Relaxed structures from a DFT study of the gas-phase oxidative addition Mo(CH2CHCH2)Cp(CO) + H2 → MoH2(CH2CHCH2)Cp(CO)

They can include metastable forms and fragments. Learned potentials proposed many of the starting structures.

A free molecule (9 C, 12 H, 1 Mo and 1 O atoms, singlet), relaxed in ωB97X-D3(BJ):
23
pbc="F F F"
Mo -0.033 0.404 0.104
C -0.881 0.4 -2.026
H -0.213 0.07 -2.827
H -1.387 1.35 -2.215
C -1.503 -0.588 -1.23
H -1.233 -1.64 -1.372
C -2.234 -0.209 -0.081
H -2.59 -1 0.587
H -2.859 0.687 -0.101
C 0.955 -0.733 1.88
H 0.516 -0.74 2.876
C 1.886 0.227 1.383
H 2.295 1.072 1.933
C 2.226 -0.161 0.053
H 2.933 0.35 -0.599
C 1.502 -1.341 -0.27
H 1.541 -1.876 -1.218
C 0.716 -1.696 0.861
H 0.045 -2.551 0.934
C -0.637 2.251 0.262
O -0.967 3.349 0.377
H 0.767 1.549 -0.814
H -0.846 0.824 1.503

An intermediate (9 C, 12 H, 1 Mo and 1 O atoms, singlet), relaxed in ωB97X-D3(BJ):
23
pbc="F F F"
Mo -0.128 0.39 0.108
C -0.649 -0.203 -2.024
H 0.101 -0.778 -2.576
H -1.085 0.62 -2.597
C -1.466 -0.903 -1.091
H -1.283 -1.962 -0.883
C -2.354 -0.174 -0.276
H -2.913 -0.717 0.491
H -2.849 0.717 -0.674
C 2.186 0.319 0.308
H 2.832 1.005 -0.238
C 1.614 0.541 1.593
H 1.765 1.425 2.211
C 0.866 -0.628 1.956
H 0.341 -0.786 2.898
C 0.968 -1.561 0.895
H 0.528 -2.557 0.869
C 1.769 -0.967 -0.126
H 2.029 -1.429 -1.078
C -0.122 2.073 -0.841
O -0.035 3.08 -1.409
H -1.288 0.853 1.349
H -0.826 1.639 1.136
